Relaxed structures: I4/m Ba2CaWO6(001) on I-43m Li3NbO4(100)

2 cells of Ba2CaWO6(001) on 1 of Li3NbO4(100), with [1-10] along [001]; the film is strained by −0.2% and −0.2% in the plane and +0.4% along its normal. The learned potential PET-MAD placed the film on the substrate, for up to three pairs of terminations. DFT then relaxed up to 6 Å on each side of the interface, with the rest of the substrate held and the rest of the film rigid, and the same atoms of each slab alone.

The interface (20 Ba, 10 Ca, 60 Li, 20 Nb, 140 O and 10 W atoms), relaxed in r2SCAN+rVV10:
260
Lattice="8.3594 0 0 0 8.3594 0 0 0 53.76" pbc="T T F"
O 5.087 5.08 6.749
Li 3.192 0.909 6.847
O 5.178 1.194 6.814
O 7.164 3.179 6.816
O 3.274 3.271 6.761
O 1.199 5.178 6.817
Li 7.44 5.166 6.846
O 3.184 7.162 6.812
Li 5.168 7.451 6.846
Li 7.304 1.058 6.87
Li 0.918 3.193 6.851
Li 1.058 7.301 6.875
O 1.038 1.033 7
O 7.321 7.318 6.998
Nb 5.292 3.066 7.089
Nb 3.071 5.291 7.09
Nb 1.186 1.184 8.842
Nb 7.175 7.173 8.841
O 5.226 3.132 8.938
O 3.135 5.228 8.938
O 3.052 1.031 9.002
Li 5.063 0.999 9.021
O 1.033 3.051 9
Li 7.359 3.295 9.02
Li 1 5.065 9.018
O 7.325 5.308 9.001
O 5.309 7.326 9.001
Li 3.296 7.358 9.022
O 7.407 0.953 9.069
O 0.954 7.404 9.068
Li 3.157 3.155 9.188
Li 5.204 5.2 9.193
O 0.947 0.946 10.988
Li 3.287 1 11.04
Li 5.197 3.16 10.953
Li 1.003 3.285 11.038
Li 7.357 5.072 11.041
Li 3.16 5.199 10.954
Li 5.074 7.355 11.039
O 7.413 7.413 10.99
O 5.316 1.031 11.066
O 7.328 3.043 11.065
O 1.031 5.316 11.066
O 3.044 7.327 11.066
Nb 7.181 1.179 11.209
O 3.149 3.149 11.167
O 5.21 5.21 11.167
Nb 1.179 7.181 11.209
Nb 3.001 3.001 13.031
Nb 5.358 5.358 13.031
O 7.329 1.031 13.072
O 1.031 7.329 13.072
Li 5.191 0.886 13.199
O 3.149 1.137 13.179
O 1.137 3.149 13.179
Li 7.473 3.169 13.199
Li 0.886 5.191 13.199
O 7.222 5.21 13.179
O 5.21 7.222 13.179
Li 3.169 7.473 13.199
Li 1.011 1.011 13.324
O 5.133 3.227 13.257
O 3.227 5.133 13.257
Li 7.349 7.349 13.324
Li 7.349 1.011 15.096
Li 1.011 7.349 15.096
Li 3.169 0.886 15.221
O 5.21 1.137 15.241
O 7.222 3.149 15.241
Li 0.886 3.169 15.221
O 3.227 3.227 15.163
O 5.133 5.133 15.163
O 1.137 5.21 15.241
Li 7.473 5.191 15.221
O 3.149 7.222 15.241
Li 5.191 7.473 15.221
O 1.031 1.031 15.347
O 7.329 7.329 15.347
Nb 5.358 3.001 15.388
Nb 3.001 5.358 15.388
Nb 1.179 1.179 17.211
Nb 7.181 7.181 17.211
O 5.21 3.149 17.252
O 3.149 5.21 17.252
O 3.042 1.031 17.359
Li 5.066 1.011 17.379
O 7.406 0.953 17.436
O 1.031 3.042 17.359
Li 7.349 3.293 17.379
Li 1.011 5.066 17.379
O 7.329 5.317 17.359
Li 3.293 7.349 17.379
O 5.317 7.329 17.359
O 0.953 7.406 17.436
Li 3.169 3.169 17.503
Li 5.191 5.191 17.503
O 0.953 0.953 19.343
Li 5.191 3.169 19.276
Li 3.169 5.191 19.276
O 7.406 7.406 19.343
Li 3.293 1.011 19.4
O 5.317 1.031 19.42
O 7.329 3.042 19.42
Li 1.011 3.293 19.4
Li 7.349 5.066 19.4
O 1.031 5.317 19.42
O 3.042 7.329 19.42
Li 5.066 7.349 19.4
O 3.149 3.149 19.527
O 5.21 5.21 19.527
Nb 7.181 1.179 19.568
Nb 1.179 7.181 19.568
O 7.325 1.034 21.432
Nb 2.999 3.003 21.39
Nb 5.356 5.36 21.39
O 1.023 7.337 21.434
O 3.154 1.142 21.536
O 1.134 3.149 21.529
O 7.217 5.206 21.535
O 5.21 7.225 21.529
Li 5.195 0.905 21.552
O 5.142 3.218 21.633
Li 7.455 3.165 21.552
O 3.237 5.122 21.596
Li 0.869 5.191 21.557
Li 3.168 7.491 21.557
Li 1 1.027 21.684
Li 7.332 7.359 21.684
Li 1.015 7.345 23.44
Li 0.871 3.18 23.514
O 3.225 3.229 23.524
O 5.13 5.135 23.524
Li 5.179 7.489 23.514
Li 3.138 0.915 23.616
Li 7.353 1.006 23.552
O 5.204 1.14 23.616
O 7.22 3.156 23.615
O 1.131 5.207 23.583
Li 7.446 5.22 23.616
O 3.153 7.229 23.584
O 1.04 1.111 23.718
Nb 5.364 2.996 23.744
Nb 2.998 5.362 23.736
O 7.249 7.317 23.718
O 3.003 0.977 25.649
Nb 1.135 1.097 25.597
O 5.21 3.15 25.634
O 3.134 5.224 25.578
O 7.386 5.354 25.648
Nb 7.263 7.222 25.597
O 7.461 0.895 25.659
Li 5.036 0.981 25.811
Li 7.381 3.332 25.818
Li 1.039 5.123 25.763
Li 3.236 7.324 25.765
O 0.954 7.406 25.753
Li 3.14 3.194 25.871
Li 5.157 5.22 25.875
O 1.049 3.068 25.96
O 5.293 7.312 25.959
O 1.073 1.164 27.788
O 7.196 7.266 27.79
Ca 5.279 3.081 27.91
O 5.273 0.802 28.037
W 1.09 3.123 28.047
O 2.981 3.07 27.987
O 7.559 3.113 28.033
O 1.111 4.978 28.048
O 5.264 5.38 27.985
Ca 1.127 7.233 27.998
O 3.382 7.277 28.04
W 5.235 7.272 28.046
Ba 7.355 1 29.943
O 1.113 2.936 29.898
O 5.419 7.242 29.898
Ba 3.189 1.023 29.983
Ba 3.217 5.145 30.003
Ba 7.335 5.166 29.976
O 5.256 3.114 30.202
O 1.046 7.333 30.21
O 5.052 1.176 32.109
O 7.188 2.864 32.11
W 5.281 3.083 32.128
O 3.367 3.308 32.141
O 5.497 4.997 32.143
O 0.884 5.355 32.089
O 3.011 7.037 32.091
W 1.095 7.273 32.133
O 1.338 0.816 32.175
Ca 1.097 3.079 32.163
Ca 5.283 7.266 32.163
O 7.55 7.49 32.172
O 5.291 3.075 34.055
O 1.111 7.255 34.055
Ba 3.198 0.988 34.234
Ba 7.376 0.988 34.233
Ba 3.196 5.168 34.233
Ba 7.378 5.168 34.234
O 1.106 3.087 34.411
O 5.286 7.267 34.411
O 5.41 0.816 36.341
O 0.983 1.166 36.33
O 3.023 2.958 36.335
W 1.108 3.08 36.336
Ca 5.288 3.08 36.336
O 7.552 3.21 36.342
O 1.23 4.996 36.341
O 5.163 5.346 36.33
O 7.203 7.137 36.335
Ca 1.109 7.26 36.336
W 5.288 7.26 36.336
O 3.373 7.39 36.342
O 1.111 3.075 38.262
O 5.291 7.255 38.262
Ba 3.196 0.988 38.439
Ba 7.378 0.988 38.441
Ba 3.198 5.168 38.441
Ba 7.376 5.168 38.439
O 5.286 3.087 38.618
O 1.106 7.267 38.618
O 1.23 0.816 40.548
O 5.163 1.166 40.536
O 7.203 2.958 40.541
Ca 1.109 3.08 40.543
W 5.288 3.08 40.543
O 3.373 3.21 40.548
O 5.41 4.996 40.548
O 0.983 5.346 40.536
O 3.023 7.137 40.541
W 1.108 7.26 40.543
Ca 5.288 7.26 40.543
O 7.552 7.39 40.548
O 5.29 3.061 42.463
O 1.111 7.24 42.463
Ba 3.192 0.989 42.61
Ba 7.374 0.99 42.606
Ba 3.194 5.17 42.606
Ba 7.372 5.169 42.61
O 1.144 3.147 42.827
O 5.323 7.326 42.827
O 0.841 1.173 44.65
O 5.02 5.353 44.65
O 7.572 3.361 44.723
O 3.393 7.541 44.723
O 5.596 0.794 44.814
O 3.025 2.784 44.776
Ca 5.3 3.05 44.8
W 1.119 3.079 44.759
O 1.416 4.974 44.814
O 7.204 6.964 44.776
Ca 1.12 7.23 44.8
W 5.299 7.258 44.759
Ba 3.093 0.884 46.74
Ba 7.531 0.882 46.734
O 1.078 2.994 46.676
Ba 3.352 5.061 46.734
Ba 7.272 5.063 46.74
O 5.258 7.174 46.676
O 5.309 3.492 47.031
O 1.129 7.672 47.031

The strained slab of I4/m Ba2CaWO6(001) alone (20 Ba, 10 Ca, 60 O and 10 W atoms), relaxed in r2SCAN+rVV10:
100
Lattice="8.3594 0 0 0 8.3594 0 0 0 33.6" pbc="T T F"
Ca 5.283 3.079 7.18
Ca 1.104 7.259 7.181
O 5.312 0.767 7.363
O 1.074 1.21 7.383
O 2.972 3.049 7.369
O 7.594 3.106 7.381
O 1.132 4.947 7.367
O 5.254 5.39 7.382
O 7.152 7.229 7.374
O 3.414 7.285 7.382
W 1.105 3.081 7.588
W 5.284 7.261 7.588
Ba 3.193 0.99 9.359
Ba 7.374 0.991 9.358
O 1.111 3.088 9.389
Ba 3.194 5.171 9.357
Ba 7.372 5.168 9.356
O 5.288 7.27 9.389
O 5.279 3.075 9.549
O 1.1 7.255 9.55
O 1.323 0.808 11.508
O 5.062 1.17 11.512
O 7.192 2.859 11.506
W 5.282 3.078 11.492
O 3.374 3.299 11.513
O 5.502 4.988 11.508
O 0.882 5.35 11.511
O 3.012 7.039 11.507
W 1.103 7.258 11.492
O 7.553 7.479 11.513
Ca 1.103 3.079 11.599
Ca 5.282 7.259 11.599
O 5.286 3.078 13.438
O 1.107 7.257 13.438
Ba 3.193 0.991 13.618
Ba 7.371 0.991 13.616
Ba 3.191 5.17 13.616
Ba 7.373 5.171 13.618
O 1.101 3.09 13.794
O 5.281 7.27 13.794
O 5.405 0.819 15.724
O 0.978 1.169 15.713
O 3.018 2.961 15.718
W 1.103 3.083 15.719
Ca 5.284 3.083 15.72
O 7.548 3.213 15.725
O 1.225 4.999 15.724
O 5.158 5.348 15.713
O 7.198 7.14 15.718
Ca 1.104 7.263 15.72
W 5.283 7.263 15.719
O 3.368 7.393 15.725
O 1.107 3.078 17.645
O 5.286 7.257 17.645
Ba 3.191 0.991 17.823
Ba 7.373 0.991 17.824
Ba 3.193 5.171 17.824
Ba 7.371 5.17 17.823
O 5.281 3.09 18.001
O 1.101 7.27 18.001
O 1.225 0.819 19.931
O 5.158 1.169 19.92
O 7.198 2.961 19.925
Ca 1.104 3.083 19.926
W 5.283 3.083 19.926
O 3.368 3.213 19.931
O 5.405 4.999 19.931
O 0.978 5.348 19.92
O 3.018 7.14 19.925
W 1.103 7.263 19.926
Ca 5.284 7.263 19.926
O 7.548 7.393 19.931
O 5.285 3.064 21.846
O 1.106 7.243 21.846
Ba 3.187 0.992 21.994
Ba 7.369 0.993 21.989
Ba 3.19 5.173 21.989
Ba 7.367 5.172 21.994
O 1.139 3.15 22.21
O 5.318 7.329 22.21
O 0.836 1.176 24.033
O 5.015 5.356 24.033
W 1.115 3.081 24.143
O 7.568 3.364 24.106
W 5.294 7.261 24.143
O 3.388 7.544 24.106
O 5.591 0.797 24.198
O 3.02 2.787 24.159
Ca 5.295 3.053 24.183
O 1.411 4.977 24.198
O 7.199 6.966 24.159
Ca 1.115 7.233 24.183
Ba 3.088 0.887 26.123
Ba 7.526 0.885 26.117
O 1.073 2.997 26.06
Ba 3.347 5.064 26.117
Ba 7.267 5.066 26.123
O 5.253 7.177 26.06
O 5.304 3.495 26.414
O 1.124 7.674 26.414

The interface (20 Ba, 10 Ca, 60 Li, 20 Nb, 140 O and 10 W atoms), relaxed in r2SCAN+rVV10:
260
Lattice="8.3594 0 0 0 8.3594 0 0 0 53.76" pbc="T T F"
O 5.087 5.08 6.645
Li 3.192 0.909 6.743
O 5.178 1.194 6.71
Li 0.918 3.193 6.747
O 7.164 3.179 6.712
O 3.274 3.271 6.657
O 1.199 5.178 6.713
Li 7.44 5.166 6.742
O 3.184 7.162 6.708
Li 5.168 7.451 6.741
Li 7.304 1.058 6.766
Li 1.058 7.301 6.77
O 1.038 1.033 6.895
O 7.321 7.318 6.893
Nb 5.292 3.066 6.985
Nb 3.071 5.291 6.986
Nb 1.186 1.184 8.738
Nb 7.175 7.173 8.736
O 5.226 3.132 8.834
O 3.135 5.228 8.834
O 3.052 1.031 8.898
Li 5.063 0.999 8.917
O 1.033 3.051 8.896
Li 7.359 3.295 8.916
Li 1 5.065 8.914
O 7.325 5.308 8.896
O 5.309 7.326 8.897
Li 3.296 7.358 8.918
O 7.407 0.953 8.964
O 0.954 7.404 8.964
Li 3.157 3.155 9.084
Li 5.204 5.2 9.089
Li 5.197 3.16 10.849
Li 3.16 5.199 10.849
O 0.947 0.946 10.884
Li 3.287 1 10.936
Li 1.003 3.285 10.934
Li 7.357 5.072 10.936
Li 5.074 7.355 10.935
O 7.413 7.413 10.886
O 5.316 1.031 10.961
O 7.328 3.043 10.96
O 1.031 5.316 10.962
O 3.044 7.327 10.962
Nb 7.181 1.179 11.104
O 3.149 3.149 11.063
O 5.21 5.21 11.063
Nb 1.179 7.181 11.104
Nb 3.001 3.001 12.927
Nb 5.358 5.358 12.927
O 7.329 1.031 12.968
O 1.031 7.329 12.968
Li 5.191 0.886 13.095
O 3.149 1.137 13.075
O 1.137 3.149 13.075
Li 7.473 3.169 13.095
Li 0.886 5.191 13.095
O 7.222 5.21 13.075
O 5.21 7.222 13.075
Li 3.169 7.473 13.095
Li 1.011 1.011 13.219
O 5.133 3.227 13.152
O 3.227 5.133 13.152
Li 7.349 7.349 13.219
Li 7.349 1.011 14.992
Li 1.011 7.349 14.992
Li 3.169 0.886 15.116
O 5.21 1.137 15.136
O 7.222 3.149 15.136
Li 0.886 3.169 15.116
O 3.227 3.227 15.059
O 5.133 5.133 15.059
O 1.137 5.21 15.136
Li 7.473 5.191 15.116
O 3.149 7.222 15.136
Li 5.191 7.473 15.116
O 1.031 1.031 15.243
O 7.329 7.329 15.243
Nb 5.358 3.001 15.284
Nb 3.001 5.358 15.284
Nb 1.179 1.179 17.107
O 5.21 3.149 17.148
O 3.149 5.21 17.148
Nb 7.181 7.181 17.107
O 3.042 1.031 17.255
Li 5.066 1.011 17.274
O 7.406 0.953 17.332
O 1.031 3.042 17.255
Li 7.349 3.293 17.274
Li 1.011 5.066 17.274
O 7.329 5.317 17.255
Li 3.293 7.349 17.274
O 5.317 7.329 17.255
O 0.953 7.406 17.332
Li 3.169 3.169 17.399
Li 5.191 5.191 17.399
O 0.953 0.953 19.238
Li 5.191 3.169 19.171
Li 3.169 5.191 19.171
O 7.406 7.406 19.238
Li 3.293 1.011 19.296
O 5.317 1.031 19.316
O 7.329 3.042 19.316
Li 1.011 3.293 19.296
Li 7.349 5.066 19.296
O 1.031 5.317 19.316
O 3.042 7.329 19.316
Li 5.066 7.349 19.296
O 3.149 3.149 19.423
O 5.21 5.21 19.423
Nb 7.181 1.179 19.464
Nb 1.179 7.181 19.464
O 7.346 1.04 21.326
Nb 3.014 3.019 21.281
Nb 5.342 5.34 21.29
O 1.042 7.347 21.326
Li 5.183 0.955 21.446
O 7.216 5.197 21.399
O 5.199 7.215 21.394
Li 3.174 7.481 21.449
O 3.134 1.15 21.452
O 1.147 3.137 21.457
O 5.117 3.214 21.523
Li 7.484 3.17 21.456
O 3.215 5.119 21.523
Li 0.953 5.185 21.452
Li 7.344 7.345 21.478
Li 1.026 1.031 21.588
Li 7.547 5.196 23.302
Li 1.09 7.457 23.349
Li 5.206 7.544 23.285
Li 7.465 1.084 23.38
O 5.113 5.114 23.408
Li 3.004 0.978 23.481
O 5.213 1.15 23.465
Li 0.98 3.007 23.517
O 3.212 3.215 23.471
O 7.237 3.179 23.494
O 1.158 5.234 23.465
O 3.189 7.245 23.499
O 7.277 7.272 23.456
Nb 5.361 2.986 23.713
Nb 2.994 5.369 23.721
O 1.045 1.028 23.826
Li 7.665 3.627 25.241
Li 3.672 7.727 25.223
Li 3.015 3.019 25.321
Nb 7.23 7.225 25.285
O 5.2 3.107 25.567
O 3.109 5.195 25.571
O 7.36 0.818 25.788
O 0.994 3.026 25.82
O 7.363 5.39 25.806
O 5.404 7.368 25.828
O 3.014 0.994 25.878
Nb 1.089 1.103 25.883
O 0.794 7.364 25.863
Li 5.248 5.232 26.142
Li 5.426 1.108 26.212
Li 1.094 5.381 26.195
O 0.942 1.04 27.825
O 5.138 5.149 28.012
Ba 3.339 3.31 28.139
Ba 7.326 3.334 28.139
Ba 3.334 7.26 28.105
O 5.392 1.187 28.26
O 1.193 5.299 28.253
Ba 7.418 7.42 28.385
Ca 1.152 1.134 30.131
O 3.406 1.33 30.127
O 5.137 7.576 30.148
W 5.31 1.143 30.178
O 0.936 3.384 30.158
W 1.157 5.287 30.175
Ca 5.317 5.301 30.2
O 7.588 5.471 30.187
O 1.316 7.213 30.168
O 7.234 0.934 30.271
O 5.521 3.036 30.268
O 3.049 5.105 30.27
O 5.251 1.082 32.11
O 1.108 5.295 32.108
Ba 3.237 3.197 32.318
Ba 7.426 3.207 32.297
Ba 3.23 7.39 32.299
Ba 7.415 7.387 32.332
O 1.155 1.125 32.458
O 5.323 5.314 32.477
O 3.059 0.996 34.386
W 1.144 1.118 34.388
Ca 5.324 1.118 34.388
O 7.588 1.248 34.393
O 1.266 3.034 34.392
O 5.199 3.384 34.381
O 7.239 5.176 34.386
Ca 1.145 5.298 34.388
W 5.324 5.298 34.388
O 3.409 5.428 34.393
O 5.446 7.214 34.392
O 1.019 7.563 34.381
O 1.147 1.113 36.313
O 5.327 5.293 36.313
Ba 3.234 3.206 36.492
Ba 7.412 3.206 36.491
Ba 3.232 7.386 36.491
Ba 7.413 7.386 36.492
O 5.322 1.125 36.669
O 1.142 5.305 36.669
O 7.239 0.996 38.593
Ca 1.145 1.118 38.594
W 5.324 1.118 38.594
O 3.409 1.248 38.6
O 5.446 3.034 38.599
O 1.019 3.384 38.588
O 3.059 5.176 38.593
W 1.144 5.298 38.594
Ca 5.324 5.298 38.594
O 7.588 5.428 38.6
O 1.266 7.214 38.599
O 5.199 7.563 38.588
O 5.327 1.113 40.52
O 1.147 5.293 40.52
Ba 3.232 3.206 40.697
Ba 7.413 3.206 40.699
Ba 3.234 7.386 40.699
Ba 7.412 7.386 40.697
O 1.142 1.125 40.876
O 5.322 5.305 40.876
Ca 5.324 1.115 42.718
Ca 1.145 5.295 42.718
O 3.055 0.911 42.8
W 1.144 1.114 42.826
O 7.595 1.318 42.807
O 1.347 3.025 42.816
O 5.121 3.385 42.787
O 7.235 5.091 42.8
W 5.324 5.293 42.826
O 3.415 5.497 42.807
O 5.526 7.205 42.816
O 0.942 7.564 42.787
O 1.147 1.098 44.762
O 5.327 5.278 44.762
O 5.325 1.144 44.926
O 1.146 5.324 44.926
Ba 3.237 3.206 44.96
Ba 7.419 3.208 44.96
Ba 3.239 7.388 44.96
Ba 7.416 7.386 44.96
W 5.329 1.12 46.733
W 1.149 5.3 46.733
O 3.461 1.138 46.944
O 7.196 1.087 46.946
O 1.122 3.424 46.914
O 3.016 5.266 46.946
O 7.64 5.317 46.944
O 5.302 7.604 46.914
O 5.353 2.982 46.967
O 1.174 7.162 46.967
Ca 1.149 1.115 47.128
Ca 5.329 5.295 47.128

The strained slab of I4/m Ba2CaWO6(001) alone (20 Ba, 10 Ca, 60 O and 10 W atoms), relaxed in r2SCAN+rVV10:
100
Lattice="8.3594 0 0 0 8.3594 0 0 0 33.6" pbc="T T F"
O 0.728 1.151 7.196
O 4.906 5.336 7.196
O 5.414 1.074 7.545
Ba 7.515 3.116 7.49
Ba 3.332 3.361 7.495
O 1.234 5.255 7.545
Ba 3.333 7.301 7.49
Ba 7.509 7.537 7.496
Ca 1.169 1.134 9.417
O 3.426 1.41 9.402
O 5.596 3.041 9.434
Ca 5.349 5.315 9.417
O 7.606 5.59 9.402
O 1.417 7.221 9.436
W 5.327 1.133 9.462
O 0.884 3.404 9.513
W 1.147 5.312 9.462
O 5.064 7.585 9.514
O 7.232 0.879 9.58
O 3.051 5.057 9.581
O 5.255 1.17 11.395
O 1.074 5.347 11.395
Ba 3.233 3.202 11.612
Ba 7.41 3.202 11.608
Ba 3.231 7.381 11.608
Ba 7.413 7.382 11.612
O 1.153 1.121 11.752
O 5.333 5.3 11.752
O 3.057 0.996 13.673
W 1.142 1.118 13.674
Ca 5.322 1.118 13.674
O 7.586 1.248 13.679
O 1.263 3.034 13.679
O 5.196 3.384 13.668
O 7.236 5.176 13.673
Ca 1.142 5.298 13.674
W 5.321 5.298 13.674
O 3.406 5.428 13.679
O 5.443 7.214 13.679
O 1.016 7.563 13.668
O 1.145 1.113 15.6
O 5.324 5.293 15.6
Ba 3.231 3.206 15.779
Ba 7.409 3.206 15.777
Ba 3.229 7.386 15.777
Ba 7.411 7.386 15.779
O 5.319 1.125 15.956
O 1.139 5.305 15.956
O 7.236 0.996 17.879
Ca 1.142 1.118 17.881
W 5.321 1.118 17.881
O 3.406 1.248 17.886
O 5.443 3.034 17.886
O 1.016 3.384 17.874
O 3.057 5.176 17.879
W 1.142 5.298 17.881
Ca 5.322 5.298 17.881
O 7.586 5.428 17.886
O 1.263 7.214 17.886
O 5.196 7.563 17.874
O 5.324 1.113 19.806
O 1.145 5.293 19.806
Ba 3.229 3.206 19.984
Ba 7.411 3.206 19.985
Ba 3.231 7.386 19.985
Ba 7.409 7.386 19.984
O 1.139 1.125 20.162
O 5.319 5.305 20.162
Ca 5.322 1.115 22.004
Ca 1.142 5.295 22.004
O 3.053 0.911 22.087
W 1.141 1.114 22.112
O 7.592 1.318 22.093
O 1.344 3.025 22.103
O 5.119 3.385 22.073
O 7.232 5.091 22.087
W 5.321 5.293 22.112
O 3.412 5.497 22.093
O 5.524 7.205 22.103
O 0.939 7.564 22.073
O 1.144 1.098 24.048
O 5.324 5.278 24.048
O 5.323 1.144 24.212
Ba 3.234 3.206 24.246
Ba 7.416 3.208 24.246
O 1.143 5.324 24.212
Ba 3.236 7.388 24.246
Ba 7.414 7.386 24.246
W 5.326 1.12 26.019
W 1.146 5.3 26.019
O 3.458 1.138 26.23
O 7.193 1.087 26.232
O 1.119 3.424 26.201
O 3.013 5.266 26.232
O 7.638 5.317 26.23
O 5.299 7.604 26.201
O 5.351 2.982 26.253
O 1.171 7.162 26.253
Ca 1.146 1.115 26.414
Ca 5.326 5.295 26.414
